Relaxed structures: I4/mmm Bi2O2Te(103) on F-43m AlAs(110)

2 cells of Bi2O2Te(103) on 3 of AlAs(110), with [010] along [1-10]; the film is strained by +0.7% and −2.5% in the plane and +0.9% along its normal. The learned potential PET-MAD placed the film on the substrate, for up to three pairs of terminations. DFT then relaxed up to 6 Å on each side of the interface, with the rest of the substrate held and the rest of the film rigid, and the same atoms of each slab alone.

The interface (27 Al, 27 As, 32 Bi, 32 O and 16 Te atoms), relaxed in r2SCAN+rVV10:
134
Lattice="4.0073 0 0 0 17.0016 0 0 0 53.76" pbc="T T F"
As 2 4.08 6.808
As 2 9.747 6.808
As 2 15.415 6.808
Al 4.004 5.238 7.487
Al 4.004 10.905 7.487
Al 4.004 16.573 7.487
Al 2.004 2.849 8.93
Al 2.004 8.516 8.93
Al 2.004 14.183 8.93
As 4.007 1.425 9.043
As 4.007 7.093 9.043
As 4.007 12.76 9.043
As 2.005 4.222 11.006
Al 0.002 5.652 11.046
As 2.005 9.889 11.006
Al 0.002 11.32 11.046
As 2.005 15.556 11.006
Al 0.002 16.987 11.046
As 0 1.417 13.029
Al 2.004 2.834 13.029
As 0 7.084 13.029
Al 2.004 8.501 13.029
As 0 12.751 13.029
Al 2.004 14.168 13.029
Al 0 0 15.032
As 2.004 4.25 15.032
Al 0 5.667 15.032
As 2.004 9.918 15.032
Al 0 11.334 15.032
As 2.004 15.585 15.032
As 0 1.417 17.036
Al 2.004 2.834 17.036
As 0 7.084 17.036
Al 2.004 8.501 17.036
As 0 12.751 17.036
Al 2.004 14.168 17.036
As 1.998 4.258 19.012
Al 3.999 5.635 18.993
Al 4.006 11.326 19.017
Al 0.004 0.011 19.059
As 2.002 9.893 19.059
As 2.006 15.582 19.082
As 0.017 1.528 20.996
Al 2.025 2.904 21.047
As 3.987 6.989 21.02
Al 1.977 8.38 21.013
As 4.003 12.755 20.994
Al 2.001 14.162 21.115
Al 3.88 11.114 22.788
Al 0.048 5.495 22.943
Al 0.011 0.168 23.002
As 1.909 9.714 23.018
As 2.013 15.774 23.027
As 2.051 4.09 23.195
O 3.786 12.053 24.226
O 0.082 0.848 24.684
Te 0.391 6.615 25.405
Bi 1.404 11.953 25.554
Bi 4.001 2.926 25.664
Bi 1.835 16.646 25.741
Bi 2.517 8.819 25.852
Te 3.995 14.392 26.315
O 2.002 2.18 26.462
O 0.114 10.472 26.631
O 3.994 3.53 27.906
O 1.984 11.995 28.158
Te 3.999 0.046 28.746
Bi 2.012 2.518 28.754
Bi 3.991 11.028 28.817
Bi 4.001 5.687 28.881
Te 2.028 8.293 28.904
Bi 1.973 14.122 28.887
O 1.999 4.818 29.619
O 3.997 13.283 29.68
O 3.998 6.08 31.11
O 1.994 14.581 31.11
Bi 3.997 8.314 31.735
Bi 1.993 16.815 31.735
Te 3.997 2.499 31.845
Te 1.994 10.999 31.845
Bi 1.994 5.22 31.945
Bi 3.997 13.72 31.945
O 1.993 7.434 32.577
O 3.996 15.935 32.577
O 1.994 0.238 34.036
O 3.998 8.739 34.036
Bi 1.993 2.473 34.661
Bi 3.997 10.973 34.661
Te 3.997 5.158 34.771
Te 1.994 13.659 34.771
Bi 1.994 7.879 34.872
Bi 3.997 16.38 34.872
O 3.996 1.593 35.503
O 1.993 10.094 35.503
O 1.994 2.898 36.962
O 3.998 11.399 36.962
Bi 1.993 5.132 37.588
Bi 3.997 13.633 37.588
Te 3.997 7.818 37.698
Te 1.994 16.319 37.698
Bi 3.997 2.038 37.798
Bi 1.994 10.539 37.798
O 3.996 4.253 38.43
O 1.993 12.753 38.43
O 1.994 5.558 39.889
O 3.998 14.058 39.889
Bi 1.993 7.792 40.514
Bi 3.997 16.293 40.514
Te 1.994 1.977 40.624
Te 3.997 10.477 40.624
Bi 3.997 4.697 40.724
Bi 1.994 13.198 40.724
O 3.996 6.912 41.356
O 1.993 15.413 41.356
O 1.993 8.265 42.786
O 3.997 16.766 42.786
Bi 3.995 1.949 43.321
Bi 1.991 10.45 43.321
Te 2.003 4.67 43.542
Te 0 13.171 43.542
Bi 4.004 7.366 43.748
Bi 2 15.867 43.748
O 1.991 1.141 44.23
O 3.994 9.642 44.23
O 3.989 2.348 45.652
O 1.985 10.849 45.652
Bi 3.962 4.516 46.21
Bi 1.958 13.016 46.21
Bi 1.984 1.495 46.439
Te 1.989 7.371 46.361
Bi 3.987 9.996 46.439
Te 3.992 15.872 46.361
O 1.984 3.667 46.971
O 3.987 12.168 46.971

The strained slab of I4/mmm Bi2O2Te(103) alone (32 Bi, 32 O and 16 Te atoms), relaxed in r2SCAN+rVV10:
80
Lattice="4.0073 0 0 0 17.0016 0 0 0 34.56" pbc="T T F"
O 3.958 0.853 6.482
O 2.027 9.352 6.481
Bi 3.947 3.034 7.072
Bi 2.038 11.534 7.072
Te 1.943 5.612 7.152
Te 0.037 14.111 7.153
Bi 0.223 8.495 7.283
Bi 1.756 16.997 7.283
O 1.944 2.16 7.879
O 0.034 10.661 7.879
O 3.967 3.376 9.28
O 2.017 11.877 9.278
Bi 3.982 5.649 9.786
Bi 2.005 14.149 9.786
Te 1.912 8.346 9.949
Te 0.064 16.846 9.947
Bi 1.961 2.573 10.175
Bi 0.017 11.074 10.174
O 1.966 4.755 10.731
O 0.011 13.255 10.731
O 3.994 6.095 12.173
O 1.99 14.595 12.173
Bi 3.993 8.329 12.798
Bi 1.989 16.829 12.798
Te 3.993 2.513 12.908
Te 1.99 11.014 12.908
Bi 1.99 5.234 13.008
Bi 3.993 13.735 13.008
O 1.989 7.449 13.64
O 3.992 15.95 13.64
O 1.99 0.253 15.099
O 3.994 8.754 15.099
Bi 1.989 2.488 15.725
Bi 3.993 10.988 15.725
Te 3.993 5.173 15.834
Te 1.99 13.674 15.834
Bi 1.99 7.894 15.935
Bi 3.993 16.395 15.935
O 3.992 1.608 16.567
O 1.989 10.108 16.567
O 1.99 2.913 18.025
O 3.994 11.414 18.025
Bi 1.989 5.147 18.651
Bi 3.993 13.648 18.651
Te 3.993 7.833 18.761
Te 1.99 16.333 18.761
Bi 3.993 2.053 18.861
Bi 1.99 10.553 18.861
O 3.992 4.267 19.493
O 1.989 12.768 19.493
O 1.99 5.572 20.952
O 3.994 14.073 20.952
Bi 1.989 7.807 21.577
Bi 3.993 16.308 21.577
Te 1.99 1.991 21.687
Te 3.993 10.492 21.687
Bi 3.993 4.712 21.787
Bi 1.99 13.213 21.787
O 3.992 6.927 22.419
O 1.989 15.428 22.419
O 1.989 8.28 23.849
O 3.993 16.781 23.849
Bi 3.991 1.964 24.384
Bi 1.987 10.465 24.384
Te 1.999 4.685 24.605
Te 4.003 13.185 24.605
Bi 4 7.381 24.811
Bi 1.996 15.882 24.811
O 1.986 1.156 25.293
O 3.99 9.657 25.293
O 3.985 2.363 26.715
O 1.981 10.863 26.715
Bi 3.958 4.53 27.273
Bi 1.954 13.031 27.273
Te 1.985 7.386 27.424
Te 3.988 15.886 27.424
Bi 1.98 1.51 27.502
Bi 3.983 10.011 27.502
O 1.98 3.682 28.034
O 3.983 12.183 28.034
